Relaxed structures: F-43m GaP(100) on I41/a CaMoO4(001)

2 cells of GaP(100) on 1 of CaMoO4(001), with [001] along [100]; the film is strained by −4.1% and −4.1% in the plane and +3.8% along its normal. The learned potential PET-MAD placed the film on the substrate, for up to three pairs of terminations. DFT then relaxed up to 6 Å on each side of the interface, with the rest of the substrate held and the rest of the film rigid, and the same atoms of each slab alone.

The interface (7 Ca, 14 Ga, 7 Mo, 28 O and 14 P atoms), relaxed in r2SCAN+rVV10:
70
Lattice="5.2092 0 0 0 5.2092 0 0 0 51.2" pbc="T T F"
O 4.327 1.164 6.538
O 0.876 4.057 6.536
Mo 5.205 0.004 7.511
Ca 2.602 2.605 7.564
O 1.283 0.893 8.415
O 3.923 4.317 8.414
O 3.955 1.758 9.35
O 1.255 3.451 9.352
Ca 2.603 0 10.288
Mo 0 2.604 10.292
O 0.802 1.357 11.264
O 4.406 3.852 11.264
O 3.404 1.343 12.173
O 1.805 3.866 12.173
Ca 0 0 13.141
Mo 2.605 2.605 13.141
O 1.343 1.805 14.109
O 3.866 3.404 14.109
O 3.866 0.799 14.999
O 1.343 4.41 14.999
Mo 2.605 0 15.967
Ca 0 2.605 15.967
O 1.805 1.262 16.935
O 3.404 3.947 16.935
O 4.41 1.262 17.826
O 0.799 3.947 17.826
Mo 0 0 18.794
Ca 2.605 2.605 18.794
O 1.262 0.799 19.761
O 3.947 4.41 19.761
O 3.92 1.799 20.659
O 1.29 3.409 20.66
Mo 0.001 2.602 21.586
Ca 2.606 5.208 21.649
O 0.776 1.338 22.558
O 4.437 3.867 22.559
O 3.372 1.308 23.612
O 1.844 3.897 23.617
Ca 0.002 5.206 24.424
Mo 2.609 2.602 24.559
O 1.198 1.767 25.351
O 4.026 3.426 25.351
Ga 0.008 2.596 26.746
P 3.725 1.037 27.395
P 1.504 4.152 27.395
Ga 2.615 2.594 28.784
Ga 0.011 5.2 28.864
P 1.307 1.326 30.258
P 3.925 3.862 30.257
Ga 2.616 5.198 31.638
Ga 0.011 2.594 31.676
P 3.918 1.292 33.073
P 1.313 3.896 33.073
Ga 2.616 2.594 34.483
Ga 0.011 5.198 34.483
P 1.313 1.292 35.893
P 3.918 3.896 35.893
Ga 0.011 2.594 37.303
Ga 2.616 5.198 37.303
P 3.918 1.292 38.713
P 1.313 3.896 38.713
Ga 2.617 2.595 40.115
Ga 0.016 5.201 40.133
P 1.321 1.303 41.525
P 3.911 3.891 41.522
Ga 0.012 2.599 42.957
Ga 2.62 5.202 42.956
P 4.143 1.075 44.446
P 1.092 4.124 44.444
Ga 2.611 2.593 44.622

The strained slab of F-43m GaP(100) alone (14 Ga and 14 P atoms), relaxed in r2SCAN+rVV10:
28
Lattice="5.2092 0 0 0 5.2092 0 0 0 30.72" pbc="T T F"
Ga 0.016 2.59 6.584
P 3.698 1.064 6.814
P 1.542 4.116 6.813
Ga 2.619 2.589 8.305
Ga 0.015 5.194 8.305
P 1.31 1.293 9.729
P 3.927 3.886 9.729
Ga 0.012 2.588 11.141
Ga 2.617 5.193 11.13
P 3.918 1.286 12.543
P 1.314 3.891 12.543
Ga 2.616 2.588 13.953
Ga 0.011 5.193 13.953
P 1.314 1.286 15.363
P 3.918 3.891 15.363
Ga 0.011 2.588 16.773
Ga 2.616 5.193 16.773
P 3.918 1.286 18.183
P 1.314 3.891 18.183
Ga 2.617 2.589 19.585
Ga 0.016 5.196 19.603
P 1.321 1.298 20.995
P 3.911 3.886 20.992
Ga 0.013 2.593 22.427
Ga 2.62 5.197 22.426
P 4.144 1.069 23.916
P 1.092 4.119 23.915
Ga 2.611 2.587 24.092

The interface (7 Ca, 14 Ga, 7 Mo, 28 O and 14 P atoms), relaxed in r2SCAN+rVV10:
70
Lattice="5.2092 0 0 0 5.2092 0 0 0 56" pbc="T T F"
O 4.327 1.164 7.571
O 0.876 4.057 7.569
Mo 5.205 0.004 8.544
Ca 2.602 2.605 8.598
O 1.283 0.893 9.448
O 3.923 4.317 9.447
O 3.955 1.758 10.383
O 1.255 3.451 10.386
Ca 2.603 0 11.321
Mo 0 2.604 11.326
O 0.802 1.357 12.298
O 4.406 3.852 12.297
O 3.404 1.343 13.207
O 1.805 3.866 13.207
Ca 0 0 14.175
Mo 2.605 2.605 14.175
O 1.343 1.805 15.143
O 3.866 3.404 15.143
O 3.866 0.799 16.033
O 1.343 4.41 16.033
Mo 2.605 0 17.001
Ca 0 2.605 17.001
O 1.805 1.262 17.969
O 3.404 3.947 17.969
O 4.41 1.262 18.859
O 0.799 3.947 18.859
Mo 0 0 19.827
Ca 2.605 2.605 19.827
O 1.262 0.799 20.795
O 3.947 4.41 20.795
O 3.971 1.794 21.697
O 1.246 3.404 21.691
Mo 0.014 2.587 22.67
Ca 2.618 5.192 22.665
O 0.865 1.335 23.614
O 4.369 3.822 23.63
O 3.508 1.271 24.529
O 1.734 3.873 24.501
Mo 2.612 2.574 25.399
Ca 0.026 5.169 25.424
O 1.444 1.729 26.39
O 3.758 3.408 26.425
P 1.13 4.256 28.334
Ga 1.616 0.647 29.825
Ga 4.732 3.755 29.814
P 0.516 2.145 31.199
P 3.233 4.854 31.195
Ga 1.932 3.443 32.541
Ga 4.519 0.852 32.694
P 3.195 2.176 34.031
P 0.643 4.729 34.02
Ga 1.912 0.855 35.432
Ga 4.516 3.459 35.432
P 0.609 2.157 36.842
P 3.214 4.762 36.842
Ga 4.516 0.855 38.252
Ga 1.912 3.459 38.252
P 3.214 2.157 39.662
P 0.609 4.762 39.662
Ga 1.912 0.855 41.072
Ga 4.516 3.459 41.072
P 0.607 2.156 42.46
P 3.208 4.757 42.488
Ga 4.532 0.867 43.877
Ga 1.897 3.438 43.889
P 3.218 2.148 45.311
P 0.609 4.766 45.308
Ga 2.206 0.56 46.676
Ga 4.227 3.753 46.664
P 3.18 4.713 48.387

The strained slab of F-43m GaP(100) alone (14 Ga and 14 P atoms), relaxed in r2SCAN+rVV10:
28
Lattice="5.2092 0 0 0 5.2092 0 0 0 33.6" pbc="T T F"
P 0.264 5.088 6.795
Ga 1.722 0.453 8.385
Ga 4.899 3.629 8.384
P 0.757 2.09 9.744
P 3.261 4.593 9.743
Ga 4.566 0.784 11.097
Ga 1.987 3.364 11.235
P 3.303 2.048 12.582
P 0.652 4.699 12.564
Ga 1.978 0.769 13.98
Ga 4.582 3.373 13.98
P 0.675 2.071 15.39
P 3.28 4.676 15.39
Ga 4.582 0.769 16.8
Ga 1.978 3.373 16.8
P 3.28 2.071 18.21
P 0.675 4.676 18.21
Ga 1.978 0.769 19.62
Ga 4.582 3.373 19.62
P 0.673 2.07 21.008
P 3.274 4.671 21.036
Ga 4.598 0.781 22.425
Ga 1.963 3.352 22.436
P 3.284 2.062 23.859
P 0.675 4.679 23.856
Ga 2.272 0.474 25.224
Ga 4.293 3.666 25.212
P 3.246 4.627 26.935
